Relaxed surfaces of HfNb14O33 (P-4m2)

Miller indices refer to the conventional cell with roughly a = 3.9 Å, c = 40.7 Å. A slab's termination, or an adsorbate's site, needn't be the most stable one. Unless it was free, the lattice is the bulk crystal's, which may come from another functional.

A (001) slab (1 Hf, 14 Nb and 33 O atoms), relaxed in r2SCAN with the first 38 atoms held:
48
Lattice="3.9409 0 0 0 3.9409 0 0 0 53.8297" pbc="T T F"
O 0 1.97 11.829
Nb 1.97 1.97 11.775
O 1.97 0 12.265
O 1.97 1.97 14.016
O 0 0 14.403
Nb 1.97 0 14.384
Nb 0 0 16.472
O 1.97 0 16.453
O 0 1.97 16.845
O 0 0 18.592
O 1.97 1.97 19.035
Nb 0 1.97 19.08
O 0 1.97 20.978
O 0 0 22.929
Nb 0 1.97 22.865
O 1.97 1.97 23.355
O 0 1.97 25.118
O 1.97 0 25.483
Nb 1.97 1.97 25.468
Nb 1.97 0 27.549
O 1.97 1.97 27.555
O 0 0 27.986
O 1.97 0 29.669
Hf 0 0 30.173
O 0 1.97 30.677
O 0 0 32.36
Nb 0 1.97 32.796
O 1.97 1.97 32.791
O 0 1.97 34.862
Nb 1.97 1.97 34.878
O 1.97 0 35.228
O 1.97 1.97 36.991
O 0 0 37.416
Nb 1.97 0 37.481
O 1.97 0 39.368
Nb 1.97 0 41.266
O 1.97 1.97 41.311
O 0 0 41.754
O 1.97 0 7.716
O 0 1.97 7.679
Nb 1.97 1.97 8.01
O 1.97 1.97 9.884
O 1.97 0 43.495
Nb 0 0 43.871
O 0 1.97 43.869
Nb 0 1.97 45.86
O 0 0 45.978
O 1.97 1.97 46.216

A (001) slab (1 Hf, 14 Nb and 33 O atoms), relaxed in r2SCAN with the first 38 atoms held:
48
Lattice="3.9409 0 0 0 3.9409 0 0 0 53.8176" pbc="T T F"
O 1.97 0 12.051
Hf 0 0 12.555
O 0 1.97 13.059
O 0 0 14.742
Nb 0 1.97 15.178
O 1.97 1.97 15.173
O 0 1.97 17.244
Nb 1.97 1.97 17.26
O 1.97 0 17.61
O 1.97 1.97 19.373
O 0 0 19.798
Nb 1.97 0 19.863
O 1.97 0 21.75
Nb 1.97 0 23.648
O 1.97 1.97 23.693
O 0 0 24.136
O 1.97 0 25.883
Nb 0 0 26.256
O 0 1.97 26.274
O 0 0 28.324
Nb 0 1.97 28.344
O 1.97 1.97 28.712
O 0 1.97 30.463
O 1.97 0 30.899
Nb 1.97 1.97 30.953
O 1.97 1.97 32.845
Nb 1.97 1.97 34.738
O 0 1.97 34.792
O 1.97 0 35.228
O 1.97 1.97 36.979
Nb 1.97 0 37.347
O 0 0 37.366
Nb 0 0 39.435
O 1.97 0 39.416
O 0 1.97 39.808
O 0 0 41.555
Nb 0 1.97 42.043
O 1.97 1.97 41.998
O 0 1.97 7.618
O 1.97 0 7.831
Nb 1.97 1.97 7.958
Nb 1.97 0 9.937
O 1.97 1.97 9.962
O 0 0 10.37
O 0 1.97 43.934
Nb 0 1.97 45.807
O 0 0 46.101
O 1.97 1.97 46.14

A (100) slab (3 Hf, 42 Nb and 99 O atoms), relaxed in r2SCAN with the first 48 atoms held:
144
Lattice="3.9409 0 0 0 40.5811 0 0 0 24.8521" pbc="T T F"
Hf 0 0 11.441
O 1.97 0.504 11.441
O 0 2.187 11.441
Nb 1.97 2.623 11.441
O 1.97 4.689 11.441
O 0 7.243 11.441
O 0 11.581 11.441
Nb 0 13.701 11.441
O 1.97 13.719 11.441
O 0 15.77 11.441
Nb 1.97 15.789 11.441
O 1.97 17.908 11.441
O 1.97 22.237 11.441
O 0 24.812 11.441
Nb 0 26.88 11.441
O 1.97 27.253 11.441
O 0 29 11.441
Nb 1.97 29.488 11.441
O 1.97 31.386 11.441
O 0 33.338 11.441
Nb 1.97 33.273 11.441
O 1.97 35.526 11.441
O 0 38.394 11.441
O 1.97 2.618 13.411
Nb 1.97 4.705 13.411
O 0 5.055 13.411
O 1.97 6.818 13.411
Nb 0 7.308 13.411
O 0 9.195 13.411
Nb 0 11.093 13.411
O 1.97 11.138 13.411
O 0 13.328 13.411
O 1.97 16.157 13.411
O 0 18.344 13.411
Nb 1.97 18.398 13.411
O 1.97 20.291 13.411
Nb 1.97 22.183 13.411
O 0 22.673 13.411
O 1.97 24.424 13.411
Nb 0 24.792 13.411
O 0 26.862 13.411
O 1.97 29.443 13.411
O 1.97 33.763 13.411
O 0 35.892 13.411
Nb 1.97 35.876 13.411
Nb 0 37.958 13.411
O 1.97 37.963 13.411
O 0 40.077 13.411
O 1.97 0.175 7.008
O 1.97 13.862 7.141
O 0 15.627 7.142
O 1.97 27.554 7.107
O 0 29.277 7.125
O 1.97 31.448 7.132
O 0 1.908 7.231
O 1.97 4.172 7.307
O 0 25.252 7.287
O 0 33.355 7.308
Nb 1.97 2.365 7.482
Nb 0 27.081 7.484
Hf 0 40.31 7.5
O 0 7.283 7.579
O 0 11.645 7.64
Nb 0 13.488 7.608
Nb 1.97 16.003 7.607
O 1.97 17.844 7.638
O 1.97 22.178 7.579
Nb 1.97 29.648 7.571
Nb 1.97 33.426 7.599
O 1.97 35.352 7.586
O 0 38.348 7.566
Nb 0 7.116 9.278
Nb 1.97 22.376 9.273
O 1.97 2.378 9.358
Nb 1.97 4.501 9.419
O 0 4.821 9.394
O 1.97 6.578 9.421
O 0 13.55 9.442
O 1.97 15.938 9.441
O 0 22.911 9.412
O 1.97 24.661 9.367
Nb 0 24.993 9.37
O 0 27.118 9.371
O 1.97 29.597 9.359
Nb 1.97 35.9 9.44
Nb 0 37.901 9.434
O 0 40.16 9.42
O 0 9.11 9.531
Nb 0 10.911 9.529
O 1.97 11.14 9.504
O 0 18.347 9.502
Nb 1.97 18.579 9.53
O 1.97 20.378 9.54
O 1.97 33.619 9.454
O 0 35.861 9.491
O 1.97 37.949 9.501
Nb 1.97 33.076 15.325
O 0 33.304 15.317
Hf 0 0.092 15.406
O 1.97 4.841 15.43
O 0 11.398 15.401
Nb 0 13.71 15.426
O 1.97 13.676 15.38
O 0 15.747 15.362
Nb 1.97 15.715 15.405
O 1.97 18.036 15.401
O 0 28.751 15.438
O 1.97 31.273 15.359
O 1.97 35.824 15.41
O 0 38.329 15.411
O 1.97 0.56 15.479
O 0 2.247 15.49
O 0 7.315 15.477
O 1.97 22.074 15.491
O 0 24.543 15.486
Nb 0 26.67 15.476
O 1.97 26.994 15.479
Nb 1.97 2.742 15.562
Nb 1.97 29.285 15.594
Nb 0 11.189 17.249
O 1.97 16.271 17.248
O 1.97 33.853 17.154
Nb 1.97 35.721 17.243
Nb 0 7.361 17.264
O 0 13.114 17.268
Nb 1.97 18.204 17.251
Nb 1.97 21.996 17.278
O 1.97 29.423 17.293
Nb 0 38.135 17.295
O 0 39.988 17.338
Nb 1.97 4.699 17.364
Nb 0 24.562 17.368
O 1.97 2.847 17.621
O 1.97 11.1 17.565
O 0 18.263 17.574
O 0 26.387 17.562
O 0 5.222 17.678
O 1.97 6.968 17.669
O 0 9.163 17.662
O 1.97 20.188 17.685
O 0 22.367 17.73
O 1.97 24.092 17.749
O 0 36.035 17.78
O 1.97 37.818 17.776

A (101) slab (3 Hf, 42 Nb and 99 O atoms), relaxed in r2SCAN with the first 50 atoms held:
144
Lattice="3.9409 0 0 0 40.772 0 0 0 26.7022" pbc="T T F"
O 0 6.829 11.422
O 0 26.545 11.357
O 1.97 29.115 11.607
O 0 11.146 11.842
Nb 0 13.256 12.047
O 1.97 13.274 12.048
O 1.97 33.414 12.024
O 0 15.315 12.247
Nb 1.97 15.334 12.248
O 0 35.533 12.23
Nb 1.97 35.518 12.229
Nb 0 37.589 12.43
O 1.97 37.595 12.43
O 1.97 17.443 12.453
O 0 39.699 12.635
O 1.97 2.035 12.937
O 1.97 21.752 12.872
Nb 1.97 4.111 13.138
O 0 24.314 13.12
O 0 4.46 13.172
O 1.97 6.215 13.343
Nb 0 26.373 13.32
Nb 0 6.703 13.39
O 1.97 26.744 13.356
O 0 28.484 13.525
O 0 8.58 13.572
Nb 1.97 28.969 13.572
Nb 0 10.47 13.756
O 1.97 10.514 13.76
O 1.97 30.859 13.756
Nb 1.97 32.736 13.938
O 0 32.801 13.945
O 0 12.695 13.972
O 1.97 15.51 14.245
O 1.97 34.979 14.156
O 0 37.834 14.433
O 0 17.687 14.457
Nb 1.97 17.74 14.462
O 1.97 19.624 14.645
Hf 0 40.01 14.645
O 1.97 40.512 14.693
Nb 1.97 21.508 14.828
O 0 1.415 14.856
Nb 1.97 1.849 14.898
O 0 21.995 14.875
O 1.97 23.739 15.044
O 1.97 3.906 15.098
Nb 0 24.105 15.08
O 0 6.448 15.345
O 0 26.164 15.28
O 0 7.491 7.532
O 1.97 13.87 7.745
O 1.97 29.639 7.68
O 0 15.62 7.921
O 0 36.164 7.87
O 0 11.639 7.994
O 1.97 37.935 8.054
Nb 0 13.469 8.18
O 1.97 33.947 8.23
Nb 1.97 15.925 8.43
Nb 1.97 35.811 8.379
O 1.97 17.755 8.622
Nb 0 38.181 8.577
O 0 40.035 8.738
O 1.97 2.733 8.91
O 0 4.951 9.001
O 1.97 21.995 8.988
O 0 24.971 9.093
Nb 1.97 4.574 9.222
O 1.97 6.641 9.249
Nb 0 7.156 9.209
O 1.97 27.178 9.295
Nb 1.97 29.383 9.367
Nb 0 26.779 9.486
O 0 28.868 9.454
O 0 9.031 9.765
O 1.97 11.048 9.835
Nb 0 10.83 9.857
O 1.97 31.285 9.862
O 0 13.286 10.023
Nb 1.97 33.084 10.021
O 0 33.305 10.043
O 1.97 35.633 10.222
O 1.97 15.706 10.262
O 0 17.995 10.539
O 0 38.171 10.475
Nb 1.97 18.217 10.594
O 1.97 0.197 10.733
Nb 1.97 21.978 10.693
Hf 0 40.491 10.722
O 1.97 20.002 10.809
O 0 1.875 10.94
Nb 1.97 2.347 10.941
O 0 22.463 10.904
O 1.97 4.41 11.081
O 1.97 24.189 11.082
Nb 0 24.499 11.126
O 1.97 28.799 15.624
O 0 10.572 15.762
O 1.97 32.866 15.939
Nb 0 12.896 16.027
O 1.97 12.889 15.962
O 0 14.937 16.175
Nb 1.97 14.917 16.218
O 0 35.154 16.162
Nb 1.97 35.162 16.203
O 1.97 37.214 16.329
O 1.97 17.24 16.407
Nb 0 37.192 16.44
O 0 39.444 16.591
O 1.97 1.545 16.876
O 1.97 21.331 16.879
Nb 0 6.308 17.138
O 0 23.853 17.073
Nb 1.97 3.622 17.274
O 0 4.123 17.32
Nb 1.97 28.615 17.396
O 1.97 5.863 17.484
Nb 0 25.915 17.499
O 1.97 26.446 17.527
O 0 8.083 17.644
Nb 0 10.156 17.575
O 0 28.163 17.727
O 0 12.101 17.765
Nb 1.97 32.442 17.754
O 1.97 10.047 17.927
O 1.97 30.37 17.969
O 0 32.318 18.045
O 1.97 34.365 17.964
O 1.97 15.36 18.094
Nb 1.97 17.291 18.265
O 0 37.562 18.306
Hf 0 39.552 18.514
O 0 17.339 18.595
Nb 1.97 21.121 18.653
Nb 1.97 1.504 18.833
O 1.97 19.278 18.847
O 0 0.956 18.964
Nb 0 23.802 19.032
O 1.97 39.928 18.999
O 0 21.472 19.083
O 1.97 3.303 19.319
O 1.97 23.22 19.268
O 0 25.612 19.53

A (103) slab (3 Hf, 42 Nb and 99 O atoms), relaxed in r2SCAN with the first 51 atoms held:
144
Lattice="3.9409 0 0 0 42.2682 0 0 0 26.2842" pbc="T T F"
O 1.97 34.108 11.217
O 1.97 20.247 11.284
O 1.97 27.717 11.407
O 1.97 13.859 11.475
O 1.97 42.026 11.471
O 0 22.719 12.004
O 0 36.862 12.019
Nb 1.97 1.761 12.055
O 0 8.914 12.087
O 0 15.959 12.087
Nb 1.97 16.01 12.102
O 0 2.097 12.153
O 1.97 3.791 12.646
O 1.97 17.827 12.631
Nb 0 24.705 12.582
O 1.97 31.864 12.616
Hf 0 38.961 12.631
Nb 0 10.949 12.68
O 1.97 10.967 12.685
O 1.97 25.063 12.687
Nb 0 4.261 12.783
O 1.97 39.445 12.772
Nb 1.97 19.644 13.16
O 0 26.741 13.175
O 0 33.908 13.211
Nb 1.97 33.893 13.207
O 0 41.061 13.243
O 0 6.072 13.311
O 0 12.936 13.258
Nb 1.97 12.954 13.264
O 0 20.115 13.297
Nb 1.97 27.208 13.312
Nb 1.97 41.48 13.365
Nb 0 7.895 13.842
O 1.97 21.796 13.787
O 1.97 29.031 13.843
Nb 0 35.891 13.789
O 1.97 35.897 13.79
O 1.97 1.195 13.943
O 1.97 7.938 13.854
O 1.97 14.989 13.856
Nb 0 22.149 13.89
Nb 1.97 30.843 14.37
O 0 30.905 14.388
O 0 37.926 14.382
O 0 10.041 14.467
O 0 24.136 14.469
O 0 3.648 14.657
O 1.97 33.006 15.001
O 1.97 19.145 15.067
O 1.97 26.615 15.191
O 1.97 0.8 7.351
O 1.97 21.112 7.581
O 1.97 28.777 7.663
O 1.97 14.855 7.794
O 0 16.854 7.944
O 0 3.125 7.986
Nb 1.97 2.521 8.141
Nb 1.97 16.735 8.316
O 0 23.927 8.282
O 0 37.968 8.313
O 1.97 11.986 8.536
O 1.97 4.78 8.557
O 1.97 40.4 8.575
O 0 9.815 8.742
O 1.97 26.104 8.737
O 1.97 18.6 8.782
Nb 0 25.728 8.878
Hf 0 39.904 8.855
Nb 0 4.981 9.017
Nb 0 11.8 9.008
O 1.97 32.954 8.97
O 0 35.103 8.985
O 0 6.853 9.06
Nb 1.97 20.441 9.161
Nb 1.97 0.27 9.301
O 0 27.701 9.3
Nb 1.97 28.307 9.311
O 0 42.022 9.32
Nb 1.97 13.883 9.44
O 0 13.882 9.453
O 0 20.967 9.504
Nb 1.97 34.777 9.48
O 1.97 22.701 9.939
Nb 0 22.863 9.906
Nb 0 36.968 9.927
Nb 0 8.515 10.045
O 1.97 36.874 10.049
O 1.97 2.227 10.106
O 1.97 16.04 10.057
O 1.97 30.085 10.056
O 1.97 8.409 10.228
O 0 24.961 10.568
Nb 1.97 31.843 10.576
O 0 39.08 10.603
O 0 31.978 10.661
O 0 4.631 10.773
O 0 11.434 10.779
O 1.97 12.605 15.252
O 1.97 40.776 15.334
Nb 1.97 0.575 15.839
O 0 7.709 15.844
O 0 14.922 15.798
O 0 35.62 15.811
O 0 0.834 15.946
O 0 21.399 15.914
Nb 1.97 15 15.96
Nb 0 23.412 16.339
O 1.97 30.576 16.339
O 1.97 2.555 16.43
O 1.97 9.918 16.413
Hf 0 37.696 16.497
Nb 0 9.838 16.557
O 1.97 16.737 16.639
O 1.97 23.904 16.587
Nb 0 3.081 16.747
O 1.97 38.15 16.718
Nb 1.97 18.648 16.811
Nb 1.97 26.038 16.908
Nb 1.97 11.98 16.972
O 0 32.711 17.035
Nb 1.97 32.7 17.03
O 0 5.032 17.063
O 0 25.511 17.06
Nb 1.97 40.251 17.12
O 0 39.739 17.225
O 0 18.659 17.371
Nb 0 6.843 17.514
O 0 11.725 17.464
O 1.97 13.871 17.478
Nb 0 34.763 17.576
Nb 0 20.768 17.704
O 1.97 41.944 17.785
O 1.97 6.815 17.892
O 1.97 27.572 17.884
Nb 1.97 29.737 18.03
O 0 8.819 18.107
O 1.97 20.258 18.128
O 0 36.569 18.142
O 0 22.539 18.247
O 0 29.481 18.188
O 1.97 34.354 18.243
O 0 2.672 18.406
O 1.97 31.464 18.692
